Relaxed crystal structures

Os2Al3 (I4/mmm), relaxed in PBE:
{"group": "I4/mmm", "cell": {"a": 3.129, "c": 14.251}, "sites": [["Al", "2a", 0, 0, 0], ["Os", "4e", 0, 0, 0.3931], ["Al", "4e", 0, 0, 0.196]]}

Mn3N2 (I4/mmm), no spin, relaxed in PBE:
{"group": "I4/mmm", "cell": {"a": 2.766, "c": 11.386}, "sites": [["Mn", "2a", 0, 0, 0], ["Mn", "4e", 0, 0, 0.3489], ["N", "4e", 0, 0, 0.1656]]}

Cr3Re2 (I4/mmm), relaxed in PBE:
{"group": "I4/mmm", "cell": {"a": 2.957, "c": 14.834}, "sites": [["Cr", "2a", 0, 0, 0], ["Re", "4e", 0, 0, 0.3971], ["Cr", "4e", 0, 0, 0.2041]]}

Mo3N2 (I4/mmm), relaxed in PBE:
{"group": "I4/mmm", "cell": {"a": 3.003, "c": 12.494}, "sites": [["Mo", "2a", 0, 0, 0], ["Mo", "4e", 0, 0, 0.3519], ["N", "4e", 0, 0, 0.1732]]}

Mo2ReC2 (I4/mmm), relaxed in PBE:
{"group": "I4/mmm", "cell": {"a": 3.02, "c": 12.438}, "sites": [["Re", "2a", 0, 0, 0], ["Mo", "4e", 0, 0, 0.3472], ["C", "4e", 0, 0, 0.1716]]}

Cr3N2 (I4/mmm), relaxed in PBE:
{"group": "I4/mmm", "cell": {"a": 2.848, "c": 11.524}, "sites": [["Cr", "2a", 0, 0, 0], ["Cr", "4e", 0, 0, 0.3461], ["N", "4e", 0, 0, 0.1663]]}

Cr3N2 (I4/mmm), no spin, relaxed in PBE:
{"group": "I4/mmm", "cell": {"a": 2.785, "c": 11.568}, "sites": [["Cr", "2a", 0, 0, 0], ["Cr", "4e", 0, 0, 0.3512], ["N", "4e", 0, 0, 0.1689]]}

WMo2N2 (I4/mmm), relaxed in PBE:
{"group": "I4/mmm", "cell": {"a": 3.005, "c": 12.553}, "sites": [["W", "2a", 0, 0, 0], ["Mo", "4e", 0, 0, 0.3516], ["N", "4e", 0, 0, 0.1729]]}

W2N3 (I4/mmm), relaxed in PBE:
{"group": "I4/mmm", "cell": {"a": 2.931, "c": 13.061}, "sites": [["N", "2a", 0, 0, 0], ["W", "4e", 0, 0, 0.1404], ["N", "4e", 0, 0, 0.3288]]}

Cr2Re2Mn (I4/mmm), relaxed in PBE:
{"group": "I4/mmm", "cell": {"a": 2.946, "c": 15.075}, "sites": [["Mn", "2a", 0, 0, 0], ["Re", "4e", 0, 0, 0.3951], ["Cr", "4e", 0, 0, 0.2045]]}

VCr2Os2 (I4/mmm), relaxed in PBE:
{"group": "I4/mmm", "cell": {"a": 2.948, "c": 15.023}, "sites": [["V", "2a", 0, 0, 0], ["Os", "4e", 0, 0, 0.398], ["Cr", "4e", 0, 0, 0.2105]]}

VMo2N2 (I4/mmm), relaxed in PBE:
{"group": "I4/mmm", "cell": {"a": 2.987, "c": 12.039}, "sites": [["V", "2a", 0, 0, 0], ["Mo", "4e", 0, 0, 0.3579], ["N", "4e", 0, 0, 0.172]]}

Cr3Re2 (I4/mmm), relaxed in PBE:
{"group": "I4/mmm", "cell": {"a": 2.915, "c": 15.24}, "sites": [["Cr", "2a", 0, 0, 0], ["Cr", "4e", 0, 0, 0.4116], ["Re", "4e", 0, 0, 0.1917]]}
